Relaxed crystal structures

Ba4CoOs2O12 (R-3m), relaxed in r2SCAN:
{"group": "R-3m", "cell": {"a": 5.687, "c": 27.64}, "sites": [["Ba", "6c", 0, 0, 0.1309], ["Ba", "6c", 0, 0, 0.2911], ["Co", "3a", 0, 0, 0], ["Os", "6c", 0, 0, 0.418], ["O", "18h", 0.1569, 0.8431, 0.4542], ["O", "18h", 0.1602, 0.8398, 0.6237]]}

BaOs2B2 (I4/mmm), relaxed in r2SCAN:
{"group": "I4/mmm", "cell": {"a": 4.05, "c": 11.221}, "sites": [["Ba", "2a", 0, 0, 0], ["Os", "4d", 0, 0.5, 0.25], ["B", "4e", 0, 0, 0.3013]]}

BaReOsB2 (I-4m2), relaxed in r2SCAN:
{"group": "I-4m2", "cell": {"a": 4.045, "c": 11.439}, "sites": [["Ba", "2a", 0, 0, 0], ["Os", "2c", 0, 0.5, 0.25], ["Re", "2d", 0, 0.5, 0.75], ["B", "4e", 0, 0, 0.3042]]}

Ba2OsIr3B4 (P-4m2), relaxed in r2SCAN:
{"group": "P-4m2", "cell": {"a": 3.96, "c": 11.431}, "sites": [["Ba", "2g", 0, 0.5, 0.7511], ["Os", "1a", 0, 0, 0], ["Ir", "1b", 0.5, 0.5, 0], ["Ir", "1c", 0.5, 0.5, 0.5], ["Ir", "1d", 0, 0, 0.5], ["B", "2g", 0, 0.5, 0.0616], ["B", "2g", 0, 0.5, 0.4336]]}

BaSrOs2Ir2B4 (P-4m2), relaxed in r2SCAN:
{"group": "P-4m2", "cell": {"a": 4.009, "c": 10.887}, "sites": [["Ba", "1a", 0, 0, 0], ["Sr", "1c", 0.5, 0.5, 0.5], ["Os", "2g", 0, 0.5, 0.2589], ["Ir", "2g", 0, 0.5, 0.7399], ["B", "2e", 0, 0, 0.3177], ["B", "2f", 0.5, 0.5, 0.1991]]}

Ba2SrOs3Ir3B6 (I-4m2), relaxed in r2SCAN:
{"group": "I-4m2", "cell": {"a": 4.011, "c": 33.033}, "sites": [["Sr", "2a", 0, 0, 0], ["Ba", "4e", 0, 0, 0.3352], ["Os", "4f", 0, 0.5, 0.0794], ["Ir", "4f", 0, 0.5, 0.9209], ["Ir", "2c", 0, 0.5, 0.25], ["Os", "2d", 0, 0.5, 0.75], ["B", "4e", 0, 0, 0.099], ["B", "4e", 0, 0, 0.4399], ["B", "4e", 0, 0, 0.2303]]}

Ba2SrOs3Ir3B6 (F222), relaxed in r2SCAN:
{"group": "F222", "cell": {"a": 6.356, "b": 9.493, "c": 31.587}, "sites": [["Sr", "4a", 0, 0, 0], ["Sr", "4d", 0.25, 0.25, 0.75], ["Ba", "8g", 0, 0, 0.3336], ["Ba", "8h", 0.25, 0.25, 0.0835], ["Os", "8g", 0, 0, 0.1217], ["Os", "8g", 0, 0, 0.4557], ["Os", "8g", 0, 0, 0.2117], ["Ir", "8h", 0.25, 0.25, 0.2061], ["Ir", "8h", 0.25, 0.25, 0.5384], ["Ir", "8h", 0.25, 0.25, 0.8724], ["B", "8f", 0, 0.331, 0], ["B", "16k", -0.0015, 0.3328, 0.3327], ["B", "16k", 0.252, 0.5741, 0.0825], ["B", "8i", 0.25, 0.0709, 0.25]]}

Ba2SrOs3Ir3B6 (Cmme), relaxed in r2SCAN:
{"group": "Cmme", "cell": {"a": 33.24, "b": 5.651, "c": 5.653}, "sites": [["Sr", "4g", 0, 0.25, 0.2476], ["Ba", "8n", 0.3353, 0.25, 0.2496], ["Os", "8h", 0.0792, 0, 0], ["Ir", "8i", 0.0789, 0, 0.5], ["Os", "4a", 0.25, 0, 0], ["Ir", "4b", 0.25, 0, 0.5], ["B", "8n", 0.0996, 0.25, 0.2451], ["B", "8n", 0.4406, 0.25, 0.2447], ["B", "8n", 0.2297, 0.25, 0.245]]}
